Relaxed structures: AuSi on amorphous HfO2

The learned potential PET-MAD made the oxide and the electrode by melting and quenching. DFT then relaxed the atoms toward forces of 0.1 eV/Å.

A periodic stack of oxide and electrode (Au39Hf42O84Si39), relaxed in r2SCAN:
204
Lattice="10.5 0 0 0 10.5 0 0 0 27.957" pbc="T T T"
O 8.491 2.844 0.216
Hf 3.606 5.534 0.18
Hf 5.071 10.404 0.369
O 0.894 1.957 0.933
O 6.637 8.985 0.889
Hf 6.624 6.851 1.004
O 10.412 7.575 1.195
O 0.335 4.483 1.549
O 8.652 0.532 1.573
O 3.124 4.043 1.638
O 5.201 5.551 1.569
O 2.779 6.639 1.748
O 1.526 9.756 1.763
O 4.269 9.253 1.863
Hf 10.023 9.465 1.938
O 5.656 0.929 2.104
O 8.325 6.324 2.215
Hf 1.614 3.076 2.48
Hf 10.301 6.073 2.587
O 6.257 7.432 2.938
Hf 2.721 8.49 2.871
Hf 6.357 9.435 2.974
Hf 3.932 5.296 3.145
O 8.506 8.773 3.219
Hf 8.634 1.73 3.284
O 10.152 0.148 3.627
O 10.395 2.805 3.579
O 5.042 3.598 3.635
Hf 4.596 1.585 3.655
O 2.568 1.659 3.662
O 0.886 7.473 3.656
O 2.067 4.636 3.945
O 7.365 0.445 4.116
O 3.935 7.118 4.091
O 7.715 3.287 4.155
Hf 7.824 6.933 4.229
O 9.38 5.407 4.293
O 4.803 10.146 4.268
O 2.07 9.496 4.655
Hf 0.937 0.919 4.997
O 6.843 8.698 5.1
O 6.328 5.88 5.205
Hf 8.74 9.815 5.251
O 9.343 1.547 5.397
Hf 9.592 3.659 5.413
Hf 6.112 3.781 5.411
O 5.387 1.827 5.548
O 9.366 7.858 5.483
Hf 0.929 8.08 5.649
O 4.178 4.66 5.848
O 1.119 2.793 5.908
Hf 2.175 4.553 6.013
Hf 4.522 6.835 6.018
O 2.419 6.63 6.091
Hf 5.632 10.187 6.111
O 0.155 9.961 6.174
O 0.164 5.139 6.527
O 7.894 3.875 6.613
O 4.572 8.666 6.665
O 7.576 10.299 6.937
Si 0.282 5.63 8.141
Si 7.641 4.053 8.27
Au 5.978 5.995 8.593
Au 1.282 7.726 8.579
Si 7.979 10.07 8.566
Si 4.282 0.821 8.656
Si 2.477 4.991 8.82
Au 10.36 9.953 8.801
Au 5.676 3.025 8.97
Au 8.674 6.067 9.182
Au 9.763 3.586 9.28
Si 3.852 6.769 9.422
Si 7.235 7.995 9.531
Au 3.332 9.134 9.585
Au 2.008 1.096 9.692
Si 3.387 3.05 9.833
Si 6.913 1.143 9.868
Si 10.041 1.392 10.017
Au 9.473 8.081 10.809
Si 5.262 10.238 10.767
Au 1.421 4.273 10.973
Si 4.578 5.983 11.587
Au 6.016 8.089 11.645
Au 8.381 1.594 11.843
Si 0.211 6.246 11.84
Au 4.546 3.477 11.93
Au 1.462 8.312 12.082
Au 0.642 0.687 12.297
Au 9.468 4.145 12.296
Au 6.799 5.416 12.446
Si 8.836 9.73 12.396
Si 4.44 1.054 12.471
Si 3.741 7.911 12.939
Si 2.664 10.223 13.191
Au 1.919 3.019 13.42
Si 7.438 3.283 13.384
Au 6.7 10.243 13.472
Au 2.945 5.634 13.626
Au 9.6 6.189 14.081
Au 5.539 2.109 14.367
Au 6.668 7.534 14.443
Au 10.003 9.6 14.465
Au 10.147 2.037 14.587
Si 3.302 7.401 15.439
Si 3.087 4.064 15.471
Si 2.951 9.842 15.477
Si 5.264 10.481 15.594
Au 8.116 3.319 15.837
Si 7.827 5.753 15.774
Si 10.369 7.657 15.812
Au 2.355 1.804 15.943
Au 5.448 4.305 15.929
Au 7.492 9.566 16.136
Si 5.402 6.649 16.33
Si 9.13 0.861 16.465
Au 0.832 10.098 16.83
Au 5.647 1.701 17.28
Au 1.763 7.145 17.305
Si 2.186 4.72 17.548
Si 8.811 7.051 17.484
Au 10.265 5.024 18.298
Si 7.175 8.667 18.344
Si 7.926 1.838 18.378
Au 2.915 2.334 18.654
Au 6.453 3.808 18.917
Au 6.034 6.483 18.857
Si 0.15 0.506 18.985
Si 4.643 0.636 19.149
Si 4.041 4.534 19.146
Au 4.753 8.797 19.101
Si 0.486 2.827 19.232
Au 2.362 10.066 19.309
Si 8.452 10.233 19.566
Si 1.847 7.733 19.696
Au 9.9 7.835 19.802
Si 8.822 3.628 19.923
Si 8.217 5.94 19.876
Si 3.914 6.676 20.275
O 5.188 1.083 20.747
O 8.11 10.455 21.218
Hf 3.907 2.687 21.319
O 6.034 8.572 21.666
O 2.667 4.239 21.919
O 0.085 5.162 21.925
O 4.383 6.567 21.883
Hf 0.84 3.38 22.041
Hf 6.221 10.429 22.15
Hf 9.922 10.281 22.235
O 2.529 1.693 22.311
O 10.205 1.731 22.503
O 1.311 9.704 22.618
O 4.989 3.583 22.724
O 6.827 5.429 22.719
Hf 8.924 5.705 22.774
O 9.595 8.253 22.928
Hf 6.123 7.308 23.169
Hf 3.746 5.246 23.318
O 6.979 1.45 23.356
O 8.688 3.756 23.436
O 4.695 0.223 23.544
Hf 1.049 7.878 23.608
Hf 2.748 0.218 23.734
Hf 6.707 3.429 23.765
O 2.046 6.152 23.817
O 6.852 9.301 23.959
O 0.87 3.332 24.111
O 9.433 0.101 24.163
O 7.803 6.937 24.418
O 2.805 8.754 24.366
Hf 9.667 2.2 24.549
O 10.144 6.057 24.455
O 4.716 6.833 24.506
Hf 8.724 8.748 24.931
O 3.254 4.189 24.967
Hf 6.305 0.492 25.23
O 5.343 2.374 25.336
O 0.316 8.527 25.306
O 6.937 4.529 25.424
Hf 1.226 4.94 25.352
O 2.371 1.062 25.517
O 7.869 2.051 25.651
O 9.705 3.917 25.876
Hf 8.597 5.75 26.029
Hf 3.795 8.029 26.034
O 7.82 9.998 26.226
Hf 3.552 2.679 26.29
O 4.948 9.724 26.311
O 10.379 1.549 26.567
O 2.381 6.511 26.617
O 8.921 7.628 26.684
O 1.878 3.73 27.005
Hf 6.722 3.391 27.073
O 0.034 5.698 27.098
Hf 0.505 7.724 27.232
O 2.248 9.023 27.152
O 4.762 3.881 27.436
Hf 1.538 0.408 27.544
Hf 8.607 0.824 27.51
O 6.426 1.24 27.481
O 4.895 7.016 27.473
O 7.449 5.338 27.706
Hf 10.42 3.5 27.764
O 10.197 9.823 27.82
O 3.451 1.152 27.883

A periodic stack of oxide and electrode (Au39Hf42O84Si39), relaxed in r2SCAN:
204
Lattice="10.5 0 0 0 10.5 0 0 0 27.5165" pbc="T T T"
O 4.363 0.832 0.177
O 6.51 8.731 0.209
Hf 7.534 0.018 0.441
O 9.185 8.742 0.74
O 3.837 8.772 0.721
O 6.742 1.941 0.775
O 0.844 5.663 0.918
Hf 2.469 7.164 0.921
O 4.362 3.294 1.288
Hf 0.224 1.744 1.45
O 2.24 1.14 1.506
O 8.88 0.967 1.632
O 9.352 3.534 1.638
O 6.888 6.786 1.732
O 4.15 6.451 1.895
Hf 5.468 8.221 1.931
Hf 4.149 1.431 2.138
O 1.547 8.412 2.214
O 6.564 9.938 2.28
O 6.462 4.38 2.436
Hf 7.676 2.732 2.553
Hf 10.005 8.456 2.553
Hf 10.475 4.853 2.685
O 9.278 6.493 2.651
Hf 4.357 4.611 2.811
O 0.765 2.899 3.085
O 2.251 5.146 3.306
O 0.329 10.491 3.305
O 5.89 1.586 3.516
O 3.691 10.375 3.458
Hf 7.317 5.983 3.609
O 3.567 2.786 3.707
O 8.449 4.231 3.961
O 6.001 7.868 3.996
O 8.672 8.943 3.999
O 8.465 1.51 4.116
Hf 7.213 10.432 4.137
O 0.542 7.748 4.3
Hf 1.95 9.527 4.258
O 5.407 5.286 4.493
O 3.199 7.794 4.667
Hf 1.786 3.272 4.772
O 0.329 4.987 4.773
Hf 10.17 0.903 5.129
O 1.985 1.26 5.081
Hf 1.887 6.333 5.102
Hf 4.224 1.099 5.176
O 8.495 6.443 5.325
O 5.742 10.21 5.406
Hf 4.901 8.327 5.684
O 10.386 2.774 5.81
Hf 9.604 8.204 5.84
O 0.551 9.712 5.815
Hf 9.124 4.528 5.919
O 2.888 4.723 5.874
O 4.697 2.698 6.107
O 3.361 9.812 6.116
O 8.563 10.303 6.118
Hf 4.966 4.594 6.366
O 7.11 4.21 6.526
O 0.717 6.943 6.655
O 4.803 6.685 6.902
Si 8.026 10.162 7.787
Si 3.424 9.973 7.896
Si 7.255 3.947 8.245
Si 0.475 6.682 8.348
Au 6.616 1.513 8.411
Au 8.698 7.922 8.38
Au 5.718 9.313 8.361
Au 3.554 1.816 8.541
Au 9.526 4.817 8.603
Si 4.899 7.058 8.656
Au 1.656 8.763 9.033
Au 4.994 4.261 9.119
Au 9.911 0.054 9.284
Au 0.622 2.75 9.346
Si 8.749 2.247 9.44
Au 2.699 6.286 9.404
Au 7.031 6.126 9.542
Si 1.835 0.614 9.788
Si 2.629 3.933 9.805
Au 7.217 8.76 10.743
Au 9.97 7.479 10.916
Si 5.137 10.059 10.872
Au 5.324 2.098 10.961
Au 9.144 4.783 11.459
Au 4.695 6.921 11.513
Si 7.8 2.697 11.559
Au 2.881 9.515 11.611
Au 6.268 4.581 11.899
Si 0.298 9.549 11.916
Au 1.121 1.758 11.987
Si 3.205 3.002 11.992
Au 9.089 0.723 12.47
Si 0.559 6.104 12.644
Si 8.351 7.929 12.75
Si 4.813 0.858 13.025
Si 2.916 6.375 12.964
Si 6.493 6.533 13.291
Au 6.068 9.168 13.285
Au 0.08 3.909 13.629
Au 6.941 1.808 13.786
Si 1.696 9.498 13.928
Au 3.015 4.171 14.069
Au 2.642 1.269 14.22
Si 9.808 9.099 14.334
Si 10.238 6.765 14.798
Si 3.043 7.772 14.828
Au 9.166 2.172 15.241
Si 4.985 9.178 15.432
Si 1.061 2.659 15.509
Si 6.336 5.736 15.523
Au 8.739 5.059 15.643
Au 8.102 10.094 15.787
Si 5.867 2.164 15.875
Si 4.598 4.196 15.996
Au 0.508 0.109 16.136
Si 4.05 0.72 16.089
Si 1.516 6.895 16.377
Au 4.603 7.07 16.757
Au 2.092 4.431 16.866
Au 7.617 6.967 17.234
Si 6.544 9.071 17.385
Si 8.657 3.413 17.461
Si 6.799 2.083 18.05
Au 0.996 8.576 18.077
Si 0.371 3.23 18.173
Si 1.111 0.91 18.335
Si 3.497 1.173 18.314
Si 4.626 3.434 18.424
Au 8.076 0.151 18.754
Si 1.299 6.22 18.796
Au 4.657 9.577 18.892
Au 9.578 5.337 19
Au 6.864 4.445 19.142
Au 3.586 5.608 19.116
Au 9.092 8.018 19.471
Si 10.316 10.084 19.759
Si 5.002 7.384 19.854
Si 7.246 6.674 20.177
O 8.656 2.497 20.935
Hf 3.381 1.19 21.081
O 1.664 2.141 21.11
O 5.393 1.792 21.184
Hf 7.285 0.948 21.295
O 6.766 9.515 21.351
O 0.279 10.298 21.408
O 4.686 7.506 21.59
Hf 8.266 4.381 21.702
O 5.135 4.423 21.765
O 7.308 6.317 21.877
Hf 10.431 2.038 21.957
O 3.497 10.022 22.019
O 10.176 4.119 22.175
O 1.95 5.354 22.25
Hf 3.823 5.766 22.325
Hf 5.239 9.27 22.495
O 9.534 7.279 22.716
O 8.841 0.695 22.777
Hf 5.285 2.899 22.993
O 7.323 3.259 23.043
Hf 10.298 9.113 23.002
O 3.48 1.957 23.098
O 6.145 0.639 23.254
Hf 0.372 5.771 23.322
O 1.362 7.806 23.308
Hf 7.739 7.077 23.814
O 0.67 1.967 23.871
O 3.918 4.302 23.918
O 8.796 5.241 23.919
O 3.723 6.803 24.216
O 6.013 8.437 24.209
O 8.555 9.07 24.156
Hf 7.7 0.513 24.519
Hf 2.467 2.858 24.567
O 6.376 5.612 24.564
O 1.113 4.452 24.841
O 0.471 9.709 24.897
O 5.965 2.67 25.055
Hf 7.609 3.987 25.071
Hf 2.181 7.803 25.137
O 8.719 2.211 25.185
O 0.246 6.792 25.486
Hf 4.442 5.383 25.608
O 3.454 9.35 25.61
Hf 0.045 1.272 25.74
O 2.192 1.286 25.848
O 8.148 7.406 25.986
O 6.354 0.177 26.106
Hf 5.336 8.894 26.058
O 3.615 3.545 26.229
Hf 9.818 8.611 26.334
O 8.851 10.476 26.292
Hf 0.244 4.908 26.635
O 2.783 6.281 26.563
O 5.383 6.918 26.626
O 8.751 4.927 26.651
O 6.185 4.481 26.839
Hf 5.244 2.558 26.974
O 0.33 2.869 27.084
O 1.427 8.455 27.053
Hf 7.163 6.267 27.307
Hf 2.496 10.388 27.323
O 0.488 0.271 27.503

A periodic stack of oxide and electrode (Au39Hf42O84Si39), relaxed in r2SCAN:
204
Lattice="10.5 0 0 0 10.5 0 0 0 27.614" pbc="T T T"
Hf 3.22 6.42 0.004
Hf 2.613 9.671 0.112
O 0.816 0.14 0.216
Hf 1.079 4.032 0.53
O 7.829 2.563 0.587
Hf 5.995 9.165 0.709
O 9.926 5.428 1.033
O 7.166 5.141 1.083
O 7.254 7.627 1.101
O 4.717 2.471 1.247
O 10.274 2.698 1.379
O 1.904 5.829 1.522
O 4.484 5.861 1.547
Hf 0.335 7.308 1.612
O 3.705 10.463 1.646
Hf 10.231 0.678 1.81
Hf 6.503 1.544 1.777
O 2.094 8.467 1.829
O 9.773 9.05 1.927
Hf 8.641 3.983 1.973
O 2.408 3.459 2.082
O 7.304 10.157 2.103
O 5.147 8.305 2.413
Hf 6.271 6.426 2.479
O 1.417 0.842 2.756
Hf 3.423 1.807 2.86
O 7.947 2.293 3.131
Hf 3.275 5.11 3.106
Hf 3.415 8.979 3.311
O 5.355 1.108 3.389
O 7.31 4.899 3.506
Hf 8.357 9.23 3.544
O 9.838 4.388 3.638
O 10.437 6.935 3.58
O 7.691 7.386 3.724
O 9.692 0.305 3.841
O 2.979 7.065 4.046
O 4.28 3.44 4.08
O 5.085 5.837 4.124
O 3.308 0.278 4.359
O 2.017 2.381 4.709
O 1.529 9.07 4.686
Hf 1.079 0.526 4.774
O 2.112 4.929 4.819
Hf 8.739 5.934 4.796
O 7.283 10.406 4.823
Hf 8.25 1.751 5.138
O 4.785 8.775 5.076
Hf 0.415 3.824 5.228
Hf 6.215 4.217 5.178
Hf 1.174 7.131 5.202
Hf 5.285 0.333 5.261
O 10.219 1.965 5.584
O 6.29 2.242 5.576
O 8.222 3.928 5.649
Hf 4.545 6.924 5.796
O 10.378 5.65 5.955
Hf 3.32 3.299 6.074
O 6.806 6.27 6.051
O 4.644 4.749 6.41
O 4.028 1.429 6.572
Au 9.269 8.378 6.587
O 2.666 7.055 6.706
O 1.558 3.581 7.039
Si 7.212 7.184 7.482
Au 8.478 0.524 7.775
Au 6.104 9.609 7.828
Si 4.284 0.767 8.17
Si 0.325 0.759 8.281
Si 2.411 7.663 8.299
Si 2.305 9.982 8.501
Si 1.429 2.921 8.608
Au 4.976 7.205 8.659
Au 0.212 6.853 9.029
Au 6.299 1.812 9.203
Au 3.728 2.91 9.308
Si 7.948 5.783 9.276
Au 8.621 3.477 9.655
Si 0.362 4.581 9.831
Au 9.914 9.422 9.769
Si 4.152 5.251 9.978
Au 6.144 4.121 10.736
Au 2.893 7.269 10.705
Si 8.873 7.445 10.706
Si 8.025 1.299 10.864
Au 10.477 1.447 10.854
Au 2.108 10.043 10.898
Au 7.355 9.514 10.961
Au 6.408 6.905 11.123
Au 2.372 4.505 11.812
Si 2.11 2.074 12.033
Au 10.148 3.91 12.136
Au 4.19 0.738 12.351
Si 5.424 9.078 12.378
Si 4.654 4.819 12.688
Si 9.791 6.752 12.736
Au 7.683 2.719 12.868
Si 1.622 6.559 13.021
Au 3.041 8.58 13.19
Au 9.327 9.144 13.251
Si 5.214 2.622 13.422
Au 0.517 1.25 13.758
Au 5.398 6.865 13.77
Si 8.812 5.006 14.01
Si 8.301 0.68 14.139
Si 0.94 9.236 14.378
Au 6.742 9.234 14.501
Au 2.85 0.229 15.225
Au 0.124 4.007 15.215
Si 7.124 6.118 15.315
Au 6.819 3.373 15.378
Si 1.456 6.062 15.372
Si 4.367 8.594 15.428
Si 4.505 2.203 15.699
Si 1.411 1.998 16.099
Au 2.749 4.077 16.123
Au 9.472 1.371 16.196
Si 0.348 7.945 16.306
Au 3.716 6.604 16.485
Si 7.81 10.09 16.638
Si 8.445 7.712 16.731
Au 5.258 10.479 16.718
Si 6.464 4.867 17.364
Si 4.51 3.532 17.758
Au 8.052 3.08 18.067
Au 2.064 1.035 18.323
Si 6.865 1.018 18.438
Au 8.616 5.711 18.442
Si 10.346 2.092 18.511
Si 1.071 8.608 18.495
Au 5.963 6.991 18.656
Au 0.659 4.391 18.776
Si 4.48 1.277 18.995
Au 3.398 9.308 19.072
Si 3.015 4.557 19.28
Au 10.038 10.37 19.339
Si 0.211 6.649 19.44
Si 3.635 6.899 19.391
Au 8.519 8.06 19.897
Si 5.666 9.003 20.009
Si 7.683 10.368 20.311
O 3.539 4 20.85
O 0.522 6.424 21.144
O 3.376 6.988 21.125
O 6.412 2.421 21.332
O 1.138 2.646 21.441
O 9.083 4.342 21.382
O 6.054 5.74 21.39
Hf 4.43 2.191 21.733
O 5.331 8.611 21.652
O 1.06 9.55 21.687
Hf 7.226 4.202 21.879
Hf 0.476 4.415 21.885
Hf 3.206 8.982 22.083
O 2.979 0.628 22.316
Hf 0.67 0.961 22.253
Hf 10.457 7.982 22.336
Hf 3.875 5.425 22.388
Hf 6.858 7.363 22.39
O 9.301 1.009 22.732
Hf 7.298 1.195 22.892
O 5.053 3.872 22.997
O 8.605 8.325 23.011
O 1.955 7.928 23.242
O 5.18 1.159 23.325
O 2.214 4.71 23.263
O 7.595 5.604 23.517
O 7.419 3.071 23.698
O 10.35 3.848 23.733
O 4.993 6.325 23.782
O 10.498 6.634 23.914
O 4.028 9.238 24.001
O 6.504 8.3 24.102
O 1.308 1.362 24.24
Hf 3.43 0.661 24.492
O 7.353 0.343 24.706
Hf 6.105 4.479 24.739
O 10.255 9.301 24.725
O 3.438 2.718 24.863
Hf 1.519 3.446 24.922
Hf 9.382 5.234 24.875
Hf 8.199 8.971 25.089
Hf 1.265 7.792 25.191
Hf 4.91 7.812 25.233
O 3.044 6.886 25.565
O 2.024 9.697 25.668
O 9.554 2.158 25.821
Hf 0.154 0.497 25.917
O 8.868 7.084 25.927
O 5.822 2.909 26.04
O 7.815 4.644 25.99
O 0.494 4.816 26.115
O 5.563 5.975 26.236
Hf 7.678 1.665 26.34
O 6.602 8.403 26.481
O 3.754 0.681 26.561
O 8.842 10.352 26.667
O 1.665 2.504 26.813
Hf 4.014 2.648 26.943
O 3.065 4.51 27.089
Hf 7.356 6.368 27.092
O 1.319 7.635 27.281
O 4.211 8.344 27.343
O 6.309 0.541 27.585

A periodic stack of oxide and electrode (Au39Hf42O84Si39), relaxed in r2SCAN:
204
Lattice="10.5 0 0 0 10.5 0 0 0 27.4654" pbc="T T T"
O 9.311 8.721 0.033
O 10.094 0.532 0.215
Hf 6.131 4.555 0.214
O 4.917 0.346 0.43
Hf 4.188 7.311 0.597
Hf 7.869 7.42 0.581
Hf 3.588 1.884 0.86
O 9.307 2.926 1.021
O 2.382 6.347 0.955
O 7.576 0.086 1.131
O 9.806 6.638 1.226
O 2.025 0.738 1.331
O 6.031 7.955 1.301
O 1.118 8.974 1.325
O 7.443 5.489 1.659
O 4.74 5.615 1.785
Hf 9.769 9.638 1.903
O 6.046 3.159 2.004
Hf 9.54 4.764 1.954
O 3.785 8.755 1.962
Hf 7.879 1.957 2.08
Hf 5.708 9.905 2.069
O 3.226 3.224 2.528
O 8.346 8.346 2.537
Hf 2.765 5.391 2.682
O 4.119 0.724 2.8
O 9.381 0.841 2.926
O 0.862 4.322 2.943
Hf 2.316 9.825 2.926
O 8.43 3.5 3.339
Hf 6.122 5.247 3.321
O 6.633 0.995 3.462
Hf 4.994 2.302 3.79
O 9.248 5.871 3.763
O 1.686 6.627 3.79
O 0.374 9.315 3.775
O 5.831 9.193 3.975
O 1.63 0.897 4.122
Hf 1.715 2.828 4.192
O 4.212 5.74 4.245
Hf 8.466 7.673 4.388
O 6.672 6.755 4.507
O 6.293 3.77 4.629
O 3.05 8.841 4.771
Hf 9.973 0.584 4.861
O 10.279 2.592 4.953
O 3.62 3.145 4.974
Hf 0.383 5.673 4.982
O 8.486 9.553 5.088
Hf 4.867 7.854 5.182
Hf 8.28 3.338 5.401
Hf 6.68 10.421 5.476
O 1.65 4.26 5.629
O 10.117 7.46 5.597
O 5.166 1.308 5.651
O 8.178 1.423 5.752
Hf 1.366 8.472 5.844
Hf 3.548 4.777 6.233
O 9.407 4.738 6.374
O 1.889 6.516 6.446
O 0.564 10.294 6.387
O 5.822 8.944 6.464
O 4.698 6.516 6.704
Si 4.884 1.96 7.216
Au 6.157 3.891 7.623
Si 1.404 0.303 7.817
Au 2.629 2.315 7.928
Si 9.515 4.963 8.082
Si 1.592 6.404 8.202
Si 5.12 6.328 8.369
Au 1.952 8.712 8.662
Au 5.849 0.6 8.902
Au 3.312 4.886 8.933
Au 7.389 5.954 8.904
Au 9.835 7.211 8.862
Au 0.02 1.782 9.088
Si 0.958 4.005 9.149
Si 8.202 0.843 9.225
Au 4.66 8.522 9.329
Au 8.192 3.27 9.58
Au 9.967 9.757 9.986
Si 3.974 1.442 10.327
Au 1.816 0.496 11.024
Au 1.238 5.631 10.992
Si 6.289 7.942 11.013
Si 8.353 6.82 11.234
Au 4.3 3.982 11.271
Si 0.152 7.85 11.257
Au 2.816 7.932 11.322
Au 7.397 10.159 11.292
Si 7.382 2.12 11.714
Au 0.598 3.062 11.757
Au 7.495 4.66 11.96
Si 4.748 6.271 11.951
Si 3.911 10.16 12.089
Si 5.101 2 12.404
Au 5.815 8.964 13.274
Si 1.439 4.766 13.391
Au 9.499 8.068 13.364
Si 8.306 0.676 13.535
Si 2.707 6.804 13.484
Si 0.02 1.574 13.556
Si 1.866 10.427 13.57
Au 3.321 3.282 13.824
Si 6.84 5.377 14.222
Au 7.149 2.873 14.266
Au 4.326 0.632 14.41
Si 4.888 6.92 14.421
Si 1.178 8.382 14.403
Si 10.299 5.09 15.082
Si 9.39 2.933 15.193
Si 8.526 6.71 15.214
Au 7.837 9.371 15.154
Au 1.663 1.348 15.541
Au 5.04 4.864 15.842
Si 2.994 3.466 16.227
Si 6.021 10.445 16.427
Au 5.318 2.262 16.489
Au 1.625 5.473 16.59
Si 1.604 8.052 16.721
Au 3.833 7.11 16.934
Au 3.572 10.016 16.908
Si 9.464 2.786 17.483
Si 8.513 7.141 17.592
Si 1.539 0.392 17.907
Si 1.284 2.936 17.897
Au 10.291 9.143 17.876
Au 7.57 9.297 18.137
Au 6.173 6.404 18.234
Si 5.21 8.699 18.232
Si 6.067 3.807 18.259
Au 8.293 4.69 18.269
Si 9.175 0.729 18.566
Au 6.796 1.395 18.678
Au 0.018 6.326 18.719
Au 3.985 4.246 19.629
Au 2.683 6.736 19.615
Si 1.475 4.619 19.676
Au 3.1 0.433 19.794
Si 4.94 2.047 19.992
O 9.641 1.132 20.158
Si 3.822 8.722 20.189
O 0.415 8.701 21.034
O 0.743 4.632 21.199
Hf 0.601 0.062 21.272
Hf 7.85 1.561 21.324
O 8.05 3.563 21.407
Hf 0.165 6.824 21.517
O 5.612 2.02 21.641
O 4.559 8.345 21.717
O 8.645 7.256 21.765
O 6.735 10.136 21.833
Hf 3.964 6.304 22.023
O 5.65 5.223 22.122
O 9.163 10.432 22.217
Hf 7.694 5.257 22.335
O 3.22 1.398 22.467
Hf 4.867 10.32 22.502
O 2.946 4.617 22.631
O 0.333 2.167 22.654
Hf 4.274 3.113 22.873
O 1.842 7.061 22.882
Hf 7.876 8.863 22.972
Hf 0.913 3.98 23.119
O 9.869 5.415 23.165
O 0.997 10.311 23.275
O 7.853 1.725 23.399
O 7.471 6.922 23.929
Hf 9.724 0.961 23.962
O 4.343 6.812 24.027
O 7.616 4.307 24.104
O 6.014 9.114 24.096
O 3.472 9.603 24.102
Hf 2.406 0.886 24.232
O 5.021 1.209 24.186
O 2.525 3.011 24.411
O 5.022 3.745 24.639
Hf 2.618 7.684 24.587
O 8.819 9.688 24.642
Hf 6.797 2.515 24.929
O 10.383 3.678 24.95
Hf 9.06 5.27 25.229
Hf 6.027 7.224 25.245
O 0.759 1.04 25.503
O 10.034 6.915 25.536
O 8.881 1.687 25.737
O 2.195 5.92 25.727
Hf 4.996 10.213 25.785
Hf 3.313 4.206 25.882
O 6.618 0.813 26.067
O 3.128 0.601 26.249
O 1.577 8.503 26.202
O 4.29 8.3 26.29
O 7.433 6.078 26.545
O 6.919 8.668 26.482
Hf 8.305 10.317 26.547
O 7.302 3.464 26.641
O 4.895 5.829 26.603
Hf 10.471 2.727 26.772
O 2.017 3.039 27.148
Hf 0.631 6.84 27.145
Hf 1.397 10.278 27.114
O 4.54 3.322 27.244
O 10.202 4.801 27.172
